Relaxed surfaces of AgSbTe2 (R-3m)

Miller indices refer to the conventional cell with roughly a = 4.4 Å, c = 20.9 Å. A slab's termination, or an adsorbate's site, needn't be the most stable one. Unless it was free, the lattice is the bulk crystal's, which may come from another functional.

A (10-14) slab (6 Ag, 6 Sb and 12 Te atoms), relaxed in r2SCAN:
24
Lattice="4.3391 0 0 0 17.1515 0 0 0 20.5854" pbc="T T F"
Sb 2.295 2.143 7.242
Te 4.055 4.475 7.218
Sb 2.029 10.719 7.242
Te 0.269 13.051 7.218
Ag 2.15 6.437 7.415
Te 0.274 8.452 7.406
Ag 2.174 15.013 7.415
Te 4.05 17.028 7.406
Te 1.997 2.11 10.076
Te 2.326 10.685 10.076
Sb 4.225 4.282 10.288
Ag 4.332 8.57 10.288
Sb 0.099 12.858 10.288
Ag 4.332 17.146 10.288
Te 1.997 6.455 10.499
Te 2.326 15.031 10.499
Te 0.274 0.112 13.169
Ag 2.15 2.127 13.16
Te 4.05 8.688 13.169
Ag 2.174 10.703 13.16
Sb 2.295 6.421 13.334
Sb 2.029 14.997 13.334
Te 4.055 4.089 13.357
Te 0.269 12.665 13.357

A (10-14) slab with O added as an adsorbate (12 Ag, 1 O, 12 Sb and 24 Te atoms), relaxed in r2SCAN with the first 32 atoms held:
49
Lattice="8.6782 0 0 0 17.1515 0 0 0 20.5854" pbc="T T F"
Sb 2.295 2.143 5.992
Sb 6.634 2.143 5.992
Te 4.055 4.475 5.968
Te 8.394 4.475 5.968
Sb 2.029 10.719 5.992
Sb 6.368 10.719 5.992
Te 0.269 13.051 5.968
Te 4.608 13.051 5.968
Ag 2.15 6.437 6.165
Ag 6.489 6.437 6.165
Te 0.274 8.452 6.156
Te 4.613 8.452 6.156
Ag 2.174 15.013 6.165
Ag 6.513 15.013 6.165
Te 4.05 17.028 6.156
Te 8.389 17.028 6.156
Te 1.997 2.11 8.826
Te 6.337 2.11 8.826
Te 2.326 10.685 8.826
Te 6.666 10.685 8.826
Sb 4.225 4.282 9.038
Sb 8.564 4.282 9.038
Ag 4.332 8.57 9.038
Ag 8.671 8.57 9.038
Sb 0.099 12.858 9.038
Sb 4.438 12.858 9.038
Ag 4.332 17.146 9.038
Ag 8.671 17.146 9.038
Te 1.997 6.455 9.249
Te 6.337 6.455 9.249
Te 2.326 15.031 9.249
Te 6.666 15.031 9.249
Te 8.54 9.165 11.795
Te 0.233 0.053 11.932
Te 4.566 0.091 11.914
Ag 6.456 2.035 11.907
Ag 2.107 2.059 11.911
Te 4.151 8.616 11.937
Ag 6.416 10.788 11.895
Ag 2.287 10.752 11.959
Te 8.382 3.911 12.083
Te 3.992 4.011 12.117
Sb 6.556 6.17 12.14
Sb 2.33 6.379 12.083
Te 0.251 12.722 12.113
Te 4.539 12.693 12.116
Sb 2.025 14.999 12.08
Sb 6.368 14.996 12.084
O 8.08 7.366 12.524

A (10-14) slab with O added as an adsorbate (12 Ag, 1 O, 12 Sb and 24 Te atoms), relaxed in r2SCAN with the first 32 atoms held:
49
Lattice="8.6782 0 0 0 17.1515 0 0 0 20.5854" pbc="T T F"
Sb 2.295 2.143 5.992
Sb 6.634 2.143 5.992
Te 4.055 4.475 5.968
Te 8.394 4.475 5.968
Sb 2.029 10.719 5.992
Sb 6.368 10.719 5.992
Te 0.269 13.051 5.968
Te 4.608 13.051 5.968
Ag 2.15 6.437 6.165
Ag 6.489 6.437 6.165
Te 0.274 8.452 6.156
Te 4.613 8.452 6.156
Ag 2.174 15.013 6.165
Ag 6.513 15.013 6.165
Te 4.05 17.028 6.156
Te 8.389 17.028 6.156
Te 1.997 2.11 8.826
Te 6.337 2.11 8.826
Te 2.326 10.685 8.826
Te 6.666 10.685 8.826
Sb 4.225 4.282 9.038
Sb 8.564 4.282 9.038
Ag 4.332 8.57 9.038
Ag 8.671 8.57 9.038
Sb 0.099 12.858 9.038
Sb 4.438 12.858 9.038
Ag 4.332 17.146 9.038
Ag 8.671 17.146 9.038
Te 1.997 6.455 9.249
Te 6.337 6.455 9.249
Te 2.326 15.031 9.249
Te 6.666 15.031 9.249
Te 4.026 8.734 11.84
Te 4.589 0.023 11.945
Te 0.446 0.125 11.907
Ag 6.748 1.661 11.922
Ag 2.399 2.053 11.923
Te 8.482 8.763 11.913
Ag 6.386 10.54 11.91
Ag 2.204 10.806 11.891
Te 4.343 4.04 12.076
Te 7.905 4.124 12.119
Sb 2.24 5.99 12.136
Sb 6.404 6.843 12.088
Te 0.234 12.676 12.107
Te 4.652 12.675 12.118
Sb 2.078 14.895 12.09
Sb 6.392 14.971 12.086
O 1.209 4.173 12.303

A (10-14) slab with O added as an adsorbate (12 Ag, 1 O, 12 Sb and 24 Te atoms), relaxed in r2SCAN with the first 32 atoms held:
49
Lattice="8.6782 0 0 0 17.1515 0 0 0 20.5854" pbc="T T F"
Sb 2.295 2.143 5.992
Sb 6.634 2.143 5.992
Te 4.055 4.475 5.968
Te 8.394 4.475 5.968
Sb 2.029 10.719 5.992
Sb 6.368 10.719 5.992
Te 0.269 13.051 5.968
Te 4.608 13.051 5.968
Ag 2.15 6.437 6.165
Ag 6.489 6.437 6.165
Te 0.274 8.452 6.156
Te 4.613 8.452 6.156
Ag 2.174 15.013 6.165
Ag 6.513 15.013 6.165
Te 4.05 17.028 6.156
Te 8.389 17.028 6.156
Te 1.997 2.11 8.826
Te 6.337 2.11 8.826
Te 2.326 10.685 8.826
Te 6.666 10.685 8.826
Sb 4.225 4.282 9.038
Sb 8.564 4.282 9.038
Ag 4.332 8.57 9.038
Ag 8.671 8.57 9.038
Sb 0.099 12.858 9.038
Sb 4.438 12.858 9.038
Ag 4.332 17.146 9.038
Ag 8.671 17.146 9.038
Te 1.997 6.455 9.249
Te 6.337 6.455 9.249
Te 2.326 15.031 9.249
Te 6.666 15.031 9.249
Te 0.263 0.109 11.916
Te 4.597 0.116 11.92
Ag 2.143 2.145 11.92
Ag 6.527 2.07 11.899
Te 8.397 8.839 11.866
Ag 2.126 10.659 11.94
Ag 6.494 10.781 11.895
Te 4.203 8.866 11.966
Te 4.207 3.932 12.142
Te 8.448 3.982 12.061
Sb 2.712 6.419 12.068
Sb 6.862 6.425 12.083
Te 0.254 12.674 12.108
Te 4.568 12.697 12.116
Sb 2.027 14.99 12.082
Sb 6.357 15.004 12.083
O 1.316 6.42 13.251

A (10-14) slab with O2H added as an adsorbate (12 Ag, 1 H, 2 O, 12 Sb and 24 Te atoms), relaxed in r2SCAN with the first 32 atoms held:
51
Lattice="8.6782 0 0 0 17.1515 0 0 0 20.5854" pbc="T T F"
Sb 2.295 2.143 5.992
Sb 6.634 2.143 5.992
Te 4.055 4.475 5.968
Te 8.394 4.475 5.968
Sb 2.029 10.719 5.992
Sb 6.368 10.719 5.992
Te 0.269 13.051 5.968
Te 4.608 13.051 5.968
Ag 2.15 6.437 6.165
Ag 6.489 6.437 6.165
Te 0.274 8.452 6.156
Te 4.613 8.452 6.156
Ag 2.174 15.013 6.165
Ag 6.513 15.013 6.165
Te 4.05 17.028 6.156
Te 8.389 17.028 6.156
Te 1.997 2.11 8.826
Te 6.337 2.11 8.826
Te 2.326 10.685 8.826
Te 6.666 10.685 8.826
Sb 4.225 4.282 9.038
Sb 8.564 4.282 9.038
Ag 4.332 8.57 9.038
Ag 8.671 8.57 9.038
Sb 0.099 12.858 9.038
Sb 4.438 12.858 9.038
Ag 4.332 17.146 9.038
Ag 8.671 17.146 9.038
Te 1.997 6.455 9.249
Te 6.337 6.455 9.249
Te 2.326 15.031 9.249
Te 6.666 15.031 9.249
Te 0.268 0.099 11.916
Te 4.604 0.107 11.913
Ag 2.171 2.104 11.93
Ag 6.478 2.124 11.894
Te 4.044 8.696 11.901
Te 8.387 8.739 11.877
Ag 2.119 10.649 11.926
Ag 6.462 10.685 11.893
Te 8.423 4.029 12.089
Te 4.062 4.078 12.098
Sb 2.315 6.407 12.087
Te 0.262 12.674 12.102
Te 4.585 12.666 12.099
Sb 2.019 14.991 12.087
Sb 6.36 14.985 12.086
Sb 6.802 6.393 12.521
O 7.759 6.258 14.33
O 7.186 7.398 15.046
H 7.931 8.016 15.025

A (10-14) slab (12 Ag, 12 Sb and 24 Te atoms), relaxed in r2SCAN with the first 32 atoms held:
48
Lattice="8.6782 0 0 0 17.1515 0 0 0 20.5854" pbc="T T F"
Sb 2.295 2.143 5.992
Sb 6.634 2.143 5.992
Te 4.055 4.475 5.968
Te 8.394 4.475 5.968
Sb 2.029 10.719 5.992
Sb 6.368 10.719 5.992
Te 0.269 13.051 5.968
Te 4.608 13.051 5.968
Ag 2.15 6.437 6.165
Ag 6.489 6.437 6.165
Te 0.274 8.452 6.156
Te 4.613 8.452 6.156
Ag 2.174 15.013 6.165
Ag 6.513 15.013 6.165
Te 4.05 17.028 6.156
Te 8.389 17.028 6.156
Te 1.997 2.11 8.826
Te 6.337 2.11 8.826
Te 2.326 10.685 8.826
Te 6.666 10.685 8.826
Sb 4.225 4.282 9.038
Sb 8.564 4.282 9.038
Ag 4.332 8.57 9.038
Ag 8.671 8.57 9.038
Sb 0.099 12.858 9.038
Sb 4.438 12.858 9.038
Ag 4.332 17.146 9.038
Ag 8.671 17.146 9.038
Te 1.997 6.455 9.249
Te 6.337 6.455 9.249
Te 2.326 15.031 9.249
Te 6.666 15.031 9.249
Te 0.281 0.114 11.922
Te 4.626 0.113 11.921
Ag 2.172 2.113 11.909
Ag 6.502 2.127 11.907
Te 4.056 8.683 11.923
Te 8.388 8.69 11.921
Ag 2.176 10.691 11.913
Ag 6.517 10.709 11.908
Te 4.056 4.091 12.107
Te 8.401 4.089 12.105
Sb 2.299 6.421 12.083
Sb 6.641 6.416 12.084
Te 0.28 12.661 12.107
Te 4.61 12.665 12.107
Sb 2.032 14.997 12.082
Sb 6.373 14.992 12.083
